Relaxed structures from a DFT study of interstitial H at the coherent twin boundary on (112) in Ta (Im-3m)

They can include metastable forms and reference structures, such as a clean host or a free molecule. Learned potentials proposed many of the starting structures, and made any amorphous part.

A guest at one site (HTa156), relaxed in r2SCAN with the slip held:
157
Lattice="0 -9.348 0 8.5867 4.674 0 0 0 35.1495" pbc="T T T"
Ta 0.494 -7.01 0.648
Ta 3.356 -7.01 0.65
Ta 0.494 -2.337 0.645
Ta 3.357 -2.336 0.648
Ta 6.219 -2.337 0.649
Ta 6.218 2.337 0.646
Ta 2.409 -4.672 1.997
Ta 5.272 -4.673 1.998
Ta 8.135 -4.675 1.995
Ta 2.409 0 1.995
Ta 5.271 0.002 1.999
Ta 8.133 0.001 1.996
Ta 1.458 -7.011 3.346
Ta 1.457 -2.336 3.342
Ta 4.32 -2.337 3.345
Ta 7.182 -2.337 3.344
Ta 4.32 2.338 3.349
Ta 7.181 2.337 3.342
Ta 0.503 -4.671 4.693
Ta 3.364 -4.673 4.695
Ta 6.225 -4.676 4.697
Ta 0.5 -0.006 4.69
Ta 3.364 0 4.693
Ta 6.227 0.003 4.696
Ta 2.4 -2.34 6.05
Ta 5.262 -2.336 6.049
Ta 8.124 -2.344 6.033
Ta 8.122 2.336 6.049
Ta 2.4 -7.013 6.053
Ta 5.262 2.34 6.054
Ta 1.454 -0.019 7.347
Ta 1.452 -4.668 7.352
Ta 4.313 -4.668 7.362
Ta 7.179 -4.67 7.355
Ta 4.313 0.004 7.355
Ta 7.174 0.003 7.351
Ta 0.588 -7.042 8.701
Ta 3.456 -7.005 8.76
Ta 0.595 -2.337 8.764
Ta 3.469 -2.325 8.764
Ta 6.32 -2.331 8.76
Ta 6.318 2.341 8.761
Ta 4.927 -4.664 10.111
Ta 7.765 -4.67 10.113
Ta 2.113 -4.62 10.115
Ta 2.026 0 10.11
Ta 4.879 0.01 10.115
Ta 7.721 0.045 10.115
H 0.628 -5.833 10.194
Ta 2.896 -7.021 11.526
Ta 0.021 -2.336 11.524
Ta 2.893 -2.321 11.527
Ta 5.751 -2.33 11.523
Ta 5.747 2.331 11.518
Ta 0.007 -7.047 11.563
Ta 3.833 -4.674 12.831
Ta 6.695 -4.674 12.835
Ta 0.966 -0.01 12.835
Ta 3.836 0.002 12.83
Ta 6.702 0.003 12.832
Ta 0.985 -4.664 12.859
Ta 1.934 -7.013 14.186
Ta 1.934 -2.337 14.193
Ta 4.798 -2.337 14.184
Ta 7.657 -2.343 14.201
Ta 4.796 2.336 14.182
Ta 7.657 2.337 14.187
Ta 0.028 -4.67 15.54
Ta 2.886 -4.676 15.538
Ta 5.747 -4.676 15.534
Ta 0.024 -0.004 15.541
Ta 2.889 0 15.536
Ta 5.753 0.001 15.533
Ta 0.977 -7.013 16.885
Ta 3.838 -7.014 16.883
Ta 0.976 -2.337 16.89
Ta 3.839 -2.338 16.883
Ta 6.7 -2.34 16.887
Ta 6.7 2.336 16.885
Ta 1.923 -4.675 18.237
Ta 4.785 -4.676 18.231
Ta 7.648 -4.676 18.236
Ta 1.924 -0.002 18.236
Ta 4.786 -0.002 18.232
Ta 7.647 -0.001 18.236
Ta 0.007 -7.013 19.584
Ta 2.869 -7.014 19.583
Ta 0.008 -2.338 19.585
Ta 2.87 -2.339 19.585
Ta 5.732 -2.339 19.581
Ta 5.731 2.334 19.583
Ta 0.959 -4.676 20.933
Ta 3.822 -4.677 20.931
Ta 6.684 -4.676 20.932
Ta 0.959 -0.002 20.934
Ta 3.822 -0.002 20.932
Ta 6.684 -0.003 20.932
Ta 1.917 -7.013 22.281
Ta 1.917 -2.339 22.282
Ta 4.779 -2.34 22.28
Ta 7.642 -2.339 22.281
Ta 4.779 2.335 22.281
Ta 7.641 2.335 22.282
Ta 0.019 -4.676 23.635
Ta 2.882 -4.676 23.634
Ta 5.744 -4.676 23.634
Ta 0.019 -0.002 23.635
Ta 2.881 -0.002 23.634
Ta 5.744 -0.002 23.633
Ta 0.969 -7.012 24.941
Ta 3.831 -7.013 24.94
Ta 0.969 -2.338 24.94
Ta 3.832 -2.339 24.94
Ta 6.693 -2.338 24.94
Ta 6.693 2.335 24.94
Ta 1.825 -4.675 26.342
Ta 4.687 -4.675 26.342
Ta 7.549 -4.675 26.342
Ta 1.825 -0.001 26.342
Ta 4.687 -0.002 26.341
Ta 7.55 -0.001 26.342
Ta 0.395 -7.011 27.69
Ta 3.258 -7.012 27.689
Ta 0.395 -2.337 27.69
Ta 3.257 -2.338 27.69
Ta 6.12 -2.338 27.689
Ta 6.12 2.336 27.69
Ta 2.404 -4.674 29.091
Ta 5.266 -4.674 29.092
Ta 8.128 -4.674 29.091
Ta 2.404 0 29.092
Ta 5.266 -0.001 29.092
Ta 8.128 0 29.091
Ta 1.454 -7.011 30.397
Ta 1.454 -2.337 30.397
Ta 4.316 -2.337 30.398
Ta 7.178 -2.337 30.398
Ta 4.316 2.337 30.397
Ta 7.178 2.337 30.398
Ta 0.49 0 31.75
Ta 0.49 -4.674 31.75
Ta 3.352 -4.674 31.751
Ta 6.214 -4.674 31.75
Ta 3.352 0 31.751
Ta 6.214 0 31.751
Ta 2.395 -7.011 33.1
Ta 2.395 -2.337 33.1
Ta 5.257 -2.337 33.1
Ta 8.119 -2.337 33.1
Ta 5.257 2.337 33.099
Ta 8.119 2.337 33.099
Ta 1.442 -4.673 34.447
Ta 4.304 -4.674 34.449
Ta 7.166 -4.674 34.448
Ta 1.442 0.001 34.446
Ta 4.304 0.001 34.449
Ta 7.166 0 34.449

A guest at one site (HTa156), relaxed in r2SCAN with the slip held:
157
Lattice="0 -9.348 0 8.5867 4.674 0 0 0 35.1495" pbc="T T T"
Ta 0.499 -7.012 0.647
Ta 0.496 -2.338 0.645
Ta 3.358 -2.339 0.648
Ta 6.22 -2.337 0.647
Ta 6.22 2.336 0.648
Ta 3.359 -7.012 0.651
Ta 2.41 -4.674 1.997
Ta 5.273 -4.676 2
Ta 8.135 -4.677 1.994
Ta 2.409 -0.002 1.996
Ta 5.27 0 2
Ta 8.133 0.003 1.991
Ta 1.454 -7.009 3.343
Ta 1.453 -2.336 3.343
Ta 4.315 -2.336 3.348
Ta 7.175 -2.33 3.331
Ta 4.317 2.337 3.347
Ta 7.177 2.339 3.347
Ta 0.496 -4.662 4.688
Ta 3.363 -4.675 4.697
Ta 6.222 -4.675 4.696
Ta 0.502 -0.005 4.678
Ta 3.359 -0.002 4.698
Ta 6.22 0.004 4.695
Ta 2.407 -7.004 6.039
Ta 8.109 -2.295 5.997
Ta 2.398 -2.345 6.051
Ta 5.257 -2.333 6.054
Ta 5.251 2.342 6.054
Ta 8.113 2.338 6.054
Ta 1.437 -4.671 7.367
Ta 4.289 -4.673 7.368
Ta 7.115 -4.707 7.368
H 8.579 -3.453 7.432
Ta 1.471 -0.031 7.366
Ta 4.306 -0.001 7.366
Ta 7.159 0.002 7.364
Ta 0.596 -6.967 8.826
Ta 3.444 -7.005 8.772
Ta 0.582 -2.334 8.776
Ta 3.443 -2.328 8.768
Ta 6.287 -2.326 8.787
Ta 6.302 2.334 8.778
Ta 2.022 -4.658 10.13
Ta 4.881 -4.676 10.121
Ta 7.739 -4.677 10.137
Ta 2.016 0.008 10.126
Ta 4.875 0.004 10.122
Ta 7.739 0.005 10.128
Ta 0.004 -7.007 11.544
Ta 2.866 -7.001 11.525
Ta 0.008 -2.336 11.529
Ta 2.869 -2.329 11.528
Ta 5.728 -2.336 11.531
Ta 5.733 2.339 11.532
Ta 0.961 -4.668 12.838
Ta 3.82 -4.672 12.834
Ta 6.681 -4.677 12.841
Ta 0.96 0 12.835
Ta 3.821 0.004 12.832
Ta 6.683 0.001 12.837
Ta 1.925 -7.009 14.187
Ta 1.925 -2.336 14.19
Ta 4.786 -2.335 14.188
Ta 7.649 -2.336 14.191
Ta 4.787 2.338 14.187
Ta 7.649 2.337 14.19
Ta 0.022 -4.672 15.54
Ta 2.884 -4.672 15.539
Ta 5.745 -4.674 15.537
Ta 0.022 0.001 15.539
Ta 2.884 0.001 15.536
Ta 5.746 0.001 15.539
Ta 0.977 -7.011 16.886
Ta 3.839 -7.011 16.886
Ta 0.977 -2.336 16.887
Ta 3.84 -2.336 16.886
Ta 6.701 -2.337 16.886
Ta 6.702 2.337 16.887
Ta 1.927 -4.674 18.235
Ta 4.79 -4.675 18.234
Ta 7.652 -4.675 18.235
Ta 1.927 0 18.235
Ta 4.789 -0.001 18.235
Ta 7.652 -0.001 18.236
Ta 0.015 -7.012 19.585
Ta 2.877 -7.012 19.585
Ta 0.015 -2.338 19.585
Ta 2.877 -2.338 19.585
Ta 5.739 -2.338 19.584
Ta 5.739 2.336 19.585
Ta 0.97 -4.676 20.933
Ta 3.832 -4.675 20.933
Ta 6.694 -4.676 20.932
Ta 0.97 -0.002 20.933
Ta 3.832 -0.001 20.933
Ta 6.695 -0.002 20.933
Ta 1.929 -7.013 22.281
Ta 1.929 -2.339 22.281
Ta 4.791 -2.339 22.281
Ta 7.653 -2.339 22.281
Ta 4.791 2.335 22.281
Ta 7.653 2.335 22.281
Ta 0.032 -4.676 23.635
Ta 2.894 -4.676 23.635
Ta 5.756 -4.676 23.635
Ta 0.032 -0.002 23.635
Ta 2.894 -0.002 23.635
Ta 5.756 -0.002 23.635
Ta 0.982 -7.013 24.94
Ta 3.845 -7.013 24.94
Ta 0.983 -2.339 24.94
Ta 3.845 -2.339 24.94
Ta 6.707 -2.339 24.94
Ta 6.707 2.335 24.94
Ta 1.835 -4.677 26.343
Ta 4.698 -4.676 26.343
Ta 7.56 -4.676 26.342
Ta 1.835 -0.003 26.343
Ta 4.698 -0.002 26.343
Ta 7.56 -0.002 26.342
Ta 0.404 -7.014 27.69
Ta 3.266 -7.014 27.69
Ta 0.404 -2.34 27.689
Ta 3.267 -2.34 27.69
Ta 6.129 -2.339 27.69
Ta 6.128 2.335 27.689
Ta 2.413 -4.677 29.092
Ta 5.275 -4.676 29.093
Ta 8.137 -4.677 29.092
Ta 2.413 -0.003 29.092
Ta 5.275 -0.002 29.092
Ta 8.138 -0.003 29.091
Ta 1.463 -7.013 30.397
Ta 1.463 -2.339 30.397
Ta 4.325 -2.339 30.398
Ta 7.187 -2.339 30.398
Ta 4.325 2.334 30.397
Ta 7.187 2.334 30.397
Ta 0.498 -4.676 31.749
Ta 0.498 -0.002 31.75
Ta 3.36 -4.676 31.752
Ta 6.223 -4.676 31.751
Ta 3.36 -0.002 31.751
Ta 6.222 -0.002 31.751
Ta 2.401 -7.013 33.101
Ta 2.402 -2.339 33.099
Ta 5.263 -2.339 33.1
Ta 8.125 -2.339 33.099
Ta 5.263 2.336 33.099
Ta 8.125 2.335 33.098
Ta 1.446 -4.675 34.446
Ta 4.308 -4.676 34.449
Ta 7.17 -4.676 34.447
Ta 1.446 -0.003 34.445
Ta 4.308 -0.001 34.449
Ta 7.171 0 34.447

A guest at one site (HTa156), relaxed in r2SCAN with the slip held:
157
Lattice="0 -9.348 0 8.5867 4.674 0 0 0 35.1495" pbc="T T T"
Ta 0.5 -7.016 0.647
Ta 3.362 -7.018 0.648
Ta 0.5 -2.345 0.641
Ta 3.363 -2.343 0.649
Ta 6.225 -2.34 0.649
Ta 6.224 2.33 0.646
Ta 2.409 -4.677 1.997
Ta 5.268 -4.675 1.997
Ta 8.132 -4.677 1.987
Ta 2.406 -0.002 1.997
Ta 5.271 0 1.997
Ta 8.133 0.001 1.993
Ta 1.451 -7.005 3.347
Ta 1.453 -2.335 3.337
Ta 4.313 -2.33 3.349
Ta 7.167 -2.325 3.344
Ta 4.31 2.339 3.347
Ta 7.172 2.343 3.344
Ta 0.494 -0.004 4.649
Ta 3.356 -4.663 4.698
Ta 6.194 -4.667 4.684
Ta 0.493 -4.643 4.693
Ta 3.344 0.014 4.697
Ta 6.208 0.018 4.7
Ta 8.082 -2.225 6.039
Ta 2.391 -6.979 6.056
Ta 2.381 -2.321 6.061
Ta 5.237 -2.316 6.052
Ta 8.098 2.343 6.052
Ta 5.235 2.353 6.054
H 8.547 -4.001 6.374
Ta 1.423 -4.653 7.369
Ta 4.277 -4.661 7.372
Ta 7.097 -4.677 7.4
Ta 1.455 0.004 7.402
Ta 4.288 0.014 7.372
Ta 7.142 0.036 7.374
Ta 0.568 -6.98 8.79
Ta 3.426 -7.004 8.775
Ta 0.567 -2.325 8.775
Ta 3.435 -2.322 8.777
Ta 6.293 -2.319 8.772
Ta 6.283 2.344 8.781
Ta 2.015 -4.66 10.126
Ta 4.879 -4.67 10.116
Ta 7.74 -4.66 10.125
Ta 2.018 0.011 10.131
Ta 4.878 0.007 10.127
Ta 7.738 0.012 10.128
Ta 0.009 -6.999 11.531
Ta 2.87 -6.997 11.529
Ta 0.009 -2.328 11.529
Ta 2.871 -2.331 11.529
Ta 5.732 -2.33 11.525
Ta 5.733 2.345 11.532
Ta 0.961 -4.665 12.836
Ta 3.821 -4.668 12.834
Ta 6.682 -4.666 12.834
Ta 0.958 0.007 12.833
Ta 3.82 0.006 12.834
Ta 6.682 0.006 12.835
Ta 1.923 -7.006 14.187
Ta 1.924 -2.332 14.188
Ta 4.786 -2.332 14.186
Ta 7.648 -2.331 14.186
Ta 4.786 2.343 14.187
Ta 7.648 2.343 14.188
Ta 0.02 -4.67 15.536
Ta 2.882 -4.67 15.537
Ta 5.744 -4.67 15.536
Ta 0.02 0.004 15.536
Ta 2.883 0.003 15.536
Ta 5.745 0.004 15.536
Ta 0.975 -7.009 16.885
Ta 3.838 -7.009 16.884
Ta 0.975 -2.335 16.885
Ta 3.838 -2.335 16.884
Ta 6.7 -2.335 16.884
Ta 6.7 2.339 16.885
Ta 1.925 -4.674 18.234
Ta 4.787 -4.674 18.234
Ta 7.65 -4.674 18.233
Ta 1.926 0 18.234
Ta 4.788 0 18.234
Ta 7.65 0 18.234
Ta 0.012 -7.013 19.583
Ta 2.875 -7.013 19.583
Ta 0.012 -2.339 19.583
Ta 2.875 -2.339 19.583
Ta 5.737 -2.339 19.583
Ta 5.737 2.335 19.583
Ta 0.969 -4.678 20.931
Ta 3.831 -4.678 20.931
Ta 6.693 -4.678 20.931
Ta 0.969 -0.004 20.931
Ta 3.831 -0.004 20.931
Ta 6.693 -0.004 20.931
Ta 1.929 -7.016 22.281
Ta 1.929 -2.342 22.28
Ta 4.791 -2.342 22.28
Ta 7.653 -2.342 22.28
Ta 4.791 2.332 22.28
Ta 7.653 2.332 22.28
Ta 0.033 -4.681 23.633
Ta 2.895 -4.681 23.634
Ta 5.757 -4.681 23.633
Ta 0.033 -0.007 23.633
Ta 2.895 -0.007 23.633
Ta 5.757 -0.007 23.633
Ta 0.984 -7.019 24.939
Ta 3.847 -7.019 24.939
Ta 0.985 -2.346 24.939
Ta 3.847 -2.346 24.939
Ta 6.709 -2.346 24.939
Ta 6.709 2.328 24.939
Ta 1.842 -4.685 26.342
Ta 4.705 -4.684 26.342
Ta 7.567 -4.685 26.341
Ta 1.842 -0.011 26.341
Ta 4.704 -0.01 26.341
Ta 7.566 -0.011 26.341
Ta 0.416 -7.024 27.689
Ta 3.279 -7.024 27.689
Ta 0.416 -2.35 27.689
Ta 3.279 -2.35 27.689
Ta 6.141 -2.35 27.689
Ta 6.141 2.324 27.689
Ta 2.425 -4.688 29.09
Ta 5.287 -4.688 29.09
Ta 8.149 -4.688 29.09
Ta 2.425 -0.014 29.09
Ta 5.287 -0.014 29.09
Ta 8.149 -0.014 29.089
Ta 1.474 -7.025 30.395
Ta 1.475 -2.351 30.395
Ta 4.337 -2.351 30.397
Ta 7.199 -2.351 30.396
Ta 4.337 2.323 30.397
Ta 7.199 2.322 30.396
Ta 0.509 -4.688 31.748
Ta 3.371 -4.688 31.75
Ta 6.233 -4.687 31.75
Ta 0.509 -0.013 31.748
Ta 3.372 -0.013 31.749
Ta 6.233 -0.014 31.749
Ta 2.41 -7.023 33.098
Ta 2.411 -2.349 33.097
Ta 5.272 -2.349 33.1
Ta 8.134 -2.349 33.098
Ta 5.272 2.326 33.098
Ta 8.135 2.325 33.097
Ta 1.452 -4.684 34.445
Ta 4.313 -4.684 34.448
Ta 7.175 -4.683 34.446
Ta 1.452 -0.009 34.447
Ta 4.316 -0.009 34.449
Ta 7.179 -0.009 34.446

A guest at one site (HTa156), relaxed in r2SCAN with the slip held:
157
Lattice="0 -9.348 0 8.5867 4.674 0 0 0 35.1495" pbc="T T T"
Ta 0.497 -7.006 0.634
Ta 3.359 -7.007 0.646
Ta 0.495 -2.335 0.645
Ta 3.359 -2.332 0.647
Ta 6.219 -2.335 0.649
Ta 6.221 2.338 0.647
Ta 2.413 -4.669 1.988
Ta 5.273 -4.676 2.001
Ta 8.128 -4.678 1.998
Ta 2.41 0 1.998
Ta 5.268 0.001 1.998
Ta 8.131 -0.001 1.996
Ta 1.461 -6.996 3.292
Ta 1.45 -2.355 3.346
Ta 4.316 -2.342 3.349
Ta 7.156 -2.335 3.335
Ta 4.313 2.33 3.347
Ta 7.174 2.329 3.349
Ta 0.486 -4.668 4.697
Ta 3.357 -4.682 4.707
Ta 6.214 -4.682 4.699
Ta 0.478 -0.081 4.694
Ta 3.369 -0.023 4.703
Ta 6.212 -0.007 4.7
H 0.937 -7.624 5.03
Ta 2.429 -7.011 6.091
Ta 2.386 -2.352 6.061
Ta 5.239 -2.34 6.063
Ta 8.061 -2.323 6.088
Ta 5.255 2.333 6.062
Ta 8.109 2.317 6.06
Ta 1.441 -4.681 7.369
Ta 4.3 -4.679 7.372
Ta 7.16 -4.676 7.371
Ta 1.44 -0.023 7.387
Ta 4.294 -0.005 7.373
Ta 7.15 0.001 7.377
Ta 0.577 -7.017 8.776
Ta 3.451 -7.013 8.783
Ta 0.585 -2.345 8.777
Ta 3.446 -2.343 8.778
Ta 6.305 -2.334 8.774
Ta 6.311 2.337 8.778
Ta 2.017 -4.68 10.121
Ta 4.881 -4.675 10.125
Ta 7.743 -4.678 10.123
Ta 2.018 -0.006 10.126
Ta 4.881 -0.004 10.125
Ta 7.744 -0.002 10.126
Ta 0.009 -7.014 11.528
Ta 2.869 -7.013 11.529
Ta 0.009 -2.34 11.528
Ta 2.87 -2.343 11.527
Ta 5.732 -2.341 11.529
Ta 5.733 2.334 11.527
Ta 0.959 -4.677 12.833
Ta 3.821 -4.677 12.834
Ta 6.683 -4.678 12.833
Ta 0.958 -0.004 12.833
Ta 3.82 -0.003 12.833
Ta 6.682 -0.003 12.834
Ta 1.924 -7.013 14.186
Ta 1.923 -2.339 14.186
Ta 4.786 -2.339 14.187
Ta 7.648 -2.339 14.186
Ta 4.787 2.335 14.187
Ta 7.649 2.334 14.186
Ta 0.021 -4.676 15.536
Ta 2.883 -4.676 15.536
Ta 5.745 -4.675 15.535
Ta 0.021 -0.002 15.535
Ta 2.883 -0.002 15.535
Ta 5.745 -0.002 15.535
Ta 0.976 -7.012 16.883
Ta 3.838 -7.012 16.883
Ta 0.976 -2.338 16.883
Ta 3.839 -2.338 16.883
Ta 6.701 -2.338 16.883
Ta 6.701 2.336 16.883
Ta 1.926 -4.674 18.233
Ta 4.788 -4.674 18.233
Ta 7.651 -4.674 18.232
Ta 1.926 0 18.232
Ta 4.788 0 18.233
Ta 7.651 0 18.233
Ta 0.014 -7.011 19.582
Ta 2.876 -7.011 19.582
Ta 0.014 -2.336 19.582
Ta 2.876 -2.336 19.582
Ta 5.738 -2.337 19.582
Ta 5.738 2.337 19.582
Ta 0.969 -4.673 20.93
Ta 3.832 -4.673 20.93
Ta 6.694 -4.673 20.93
Ta 0.97 0.001 20.93
Ta 3.832 0.001 20.93
Ta 6.694 0.001 20.93
Ta 1.929 -7.009 22.279
Ta 1.929 -2.335 22.279
Ta 4.791 -2.335 22.279
Ta 7.653 -2.335 22.279
Ta 4.791 2.339 22.279
Ta 7.653 2.339 22.279
Ta 0.032 -4.671 23.632
Ta 2.895 -4.671 23.632
Ta 5.757 -4.671 23.632
Ta 0.032 0.003 23.633
Ta 2.895 0.003 23.633
Ta 5.757 0.003 23.632
Ta 0.983 -7.007 24.938
Ta 3.845 -7.007 24.938
Ta 0.983 -2.333 24.937
Ta 3.846 -2.333 24.938
Ta 6.708 -2.333 24.938
Ta 6.708 2.341 24.938
Ta 1.837 -4.669 26.34
Ta 4.699 -4.669 26.34
Ta 7.561 -4.669 26.341
Ta 1.837 0.005 26.34
Ta 4.699 0.005 26.34
Ta 7.562 0.005 26.34
Ta 0.407 -7.005 27.688
Ta 3.269 -7.005 27.688
Ta 0.407 -2.331 27.687
Ta 3.27 -2.331 27.687
Ta 6.132 -2.331 27.688
Ta 6.131 2.343 27.688
Ta 2.417 -4.667 29.089
Ta 5.279 -4.667 29.091
Ta 8.141 -4.668 29.09
Ta 2.416 0.007 29.089
Ta 5.279 0.006 29.091
Ta 8.141 0.007 29.09
Ta 1.467 -7.004 30.395
Ta 1.466 -2.33 30.394
Ta 4.329 -2.33 30.395
Ta 7.191 -2.331 30.396
Ta 4.329 2.344 30.396
Ta 7.191 2.344 30.396
Ta 0.502 -4.667 31.747
Ta 3.364 -4.667 31.747
Ta 0.501 0.006 31.748
Ta 3.363 0.005 31.748
Ta 6.225 0.006 31.75
Ta 6.225 -4.668 31.751
Ta 2.405 -7.005 33.097
Ta 2.403 -2.331 33.097
Ta 5.265 -2.331 33.099
Ta 8.128 -2.331 33.097
Ta 5.267 2.342 33.1
Ta 8.129 2.343 33.097
Ta 1.448 -4.667 34.441
Ta 4.31 -4.669 34.447
Ta 7.173 -4.671 34.449
Ta 1.448 0.003 34.446
Ta 4.309 0.005 34.446
Ta 7.171 0.005 34.447

A guest at one site (HTa156), relaxed in r2SCAN with the slip held:
157
Lattice="0 -9.348 0 8.5867 4.674 0 0 0 35.1495" pbc="T T T"
Ta 0.488 -6.981 0.605
Ta 3.377 -7.009 0.638
Ta 3.373 -2.353 0.647
Ta 0.496 -2.34 0.651
Ta 6.231 -2.34 0.651
Ta 6.222 2.339 0.654
H 0.995 -8.21 1.996
Ta 2.409 -4.68 2.009
Ta 5.258 -4.682 2.007
Ta 8.081 -4.721 2.011
Ta 2.47 -0.053 1.999
Ta 5.288 -0.01 2.003
Ta 8.132 -0.003 2.002
Ta 1.461 -6.983 3.404
Ta 1.454 -2.342 3.359
Ta 4.315 -2.338 3.358
Ta 7.16 -2.336 3.371
Ta 4.308 2.334 3.359
Ta 7.165 2.325 3.361
Ta 0.493 -4.666 4.718
Ta 3.353 -4.675 4.714
Ta 6.212 -4.677 4.712
Ta 0.484 -0.008 4.73
Ta 3.354 -0.006 4.711
Ta 6.213 -0.002 4.711
Ta 2.389 -7.008 6.075
Ta 2.388 -2.337 6.065
Ta 5.248 -2.336 6.064
Ta 8.112 -2.336 6.068
Ta 5.247 2.338 6.065
Ta 8.111 2.338 6.069
Ta 1.436 -4.672 7.377
Ta 4.299 -4.672 7.371
Ta 7.16 -4.674 7.375
Ta 1.434 -0.004 7.376
Ta 4.296 -0.001 7.37
Ta 7.161 0.001 7.373
Ta 0.579 -7.011 8.775
Ta 3.442 -7.009 8.774
Ta 0.58 -2.337 8.777
Ta 3.443 -2.335 8.774
Ta 6.305 -2.336 8.772
Ta 6.304 2.337 8.775
Ta 2.014 -4.674 10.125
Ta 4.876 -4.674 10.122
Ta 7.738 -4.675 10.123
Ta 2.013 -0.001 10.124
Ta 4.876 0 10.121
Ta 7.738 0 10.123
Ta 0.009 -7.012 11.525
Ta 2.871 -7.011 11.525
Ta 0.008 -2.338 11.526
Ta 2.871 -2.337 11.525
Ta 5.733 -2.338 11.524
Ta 5.733 2.337 11.524
Ta 0.959 -4.675 12.832
Ta 3.821 -4.674 12.83
Ta 6.683 -4.675 12.831
Ta 0.959 -0.001 12.831
Ta 3.821 -0.001 12.83
Ta 6.683 -0.001 12.83
Ta 1.925 -7.012 14.184
Ta 1.925 -2.338 14.184
Ta 4.788 -2.338 14.184
Ta 7.65 -2.338 14.184
Ta 4.788 2.336 14.183
Ta 7.65 2.336 14.184
Ta 0.022 -4.675 15.533
Ta 2.885 -4.675 15.533
Ta 5.747 -4.675 15.533
Ta 0.022 -0.001 15.533
Ta 2.885 -0.001 15.533
Ta 5.747 -0.001 15.533
Ta 0.978 -7.012 16.881
Ta 3.84 -7.012 16.881
Ta 0.978 -2.338 16.881
Ta 3.84 -2.338 16.881
Ta 6.702 -2.338 16.881
Ta 6.702 2.336 16.881
Ta 1.927 -4.675 18.231
Ta 4.789 -4.675 18.23
Ta 7.652 -4.675 18.231
Ta 1.927 -0.001 18.231
Ta 4.789 -0.001 18.23
Ta 7.651 -0.001 18.231
Ta 0.014 -7.011 19.58
Ta 2.876 -7.011 19.58
Ta 0.014 -2.337 19.58
Ta 2.876 -2.337 19.58
Ta 5.739 -2.337 19.58
Ta 5.738 2.337 19.58
Ta 0.969 -4.674 20.928
Ta 3.832 -4.674 20.928
Ta 6.694 -4.674 20.928
Ta 0.969 0 20.928
Ta 3.831 0 20.928
Ta 6.694 0 20.928
Ta 1.928 -7.011 22.277
Ta 1.928 -2.337 22.277
Ta 4.791 -2.337 22.277
Ta 7.653 -2.337 22.277
Ta 4.79 2.337 22.277
Ta 7.652 2.337 22.277
Ta 0.032 -4.673 23.63
Ta 2.894 -4.673 23.63
Ta 5.756 -4.673 23.631
Ta 0.031 0.001 23.63
Ta 2.894 0.001 23.63
Ta 5.756 0.001 23.631
Ta 0.982 -7.009 24.937
Ta 3.844 -7.009 24.937
Ta 0.982 -2.335 24.936
Ta 3.845 -2.335 24.936
Ta 6.707 -2.335 24.937
Ta 6.707 2.339 24.937
Ta 1.837 -4.672 26.337
Ta 4.7 -4.672 26.339
Ta 7.562 -4.672 26.339
Ta 1.838 0.002 26.338
Ta 4.7 0.003 26.339
Ta 7.562 0.003 26.338
Ta 0.407 -7.008 27.686
Ta 3.268 -7.007 27.687
Ta 0.406 -2.334 27.684
Ta 3.27 -2.334 27.685
Ta 6.131 -2.333 27.687
Ta 6.13 2.341 27.686
Ta 2.414 -4.669 29.086
Ta 5.276 -4.67 29.089
Ta 8.138 -4.671 29.088
Ta 2.414 0.003 29.086
Ta 5.275 0.004 29.09
Ta 8.138 0.005 29.088
Ta 1.465 -7.007 30.394
Ta 1.463 -2.334 30.391
Ta 4.326 -2.333 30.394
Ta 7.188 -2.333 30.394
Ta 4.325 2.343 30.396
Ta 7.186 2.342 30.395
Ta 0.497 -4.668 31.744
Ta 3.361 -4.67 31.747
Ta 0.501 0 31.745
Ta 3.361 0.002 31.746
Ta 6.221 0.005 31.75
Ta 6.224 -4.672 31.751
Ta 2.402 -7.009 33.096
Ta 2.403 -2.336 33.092
Ta 5.267 -2.334 33.099
Ta 8.125 -2.331 33.087
Ta 5.266 2.341 33.1
Ta 8.127 2.341 33.099
Ta 1.446 -4.664 34.441
Ta 4.313 -4.675 34.448
Ta 1.458 -0.011 34.426
Ta 4.314 0 34.448
Ta 7.173 0.002 34.445
Ta 7.174 -4.676 34.45
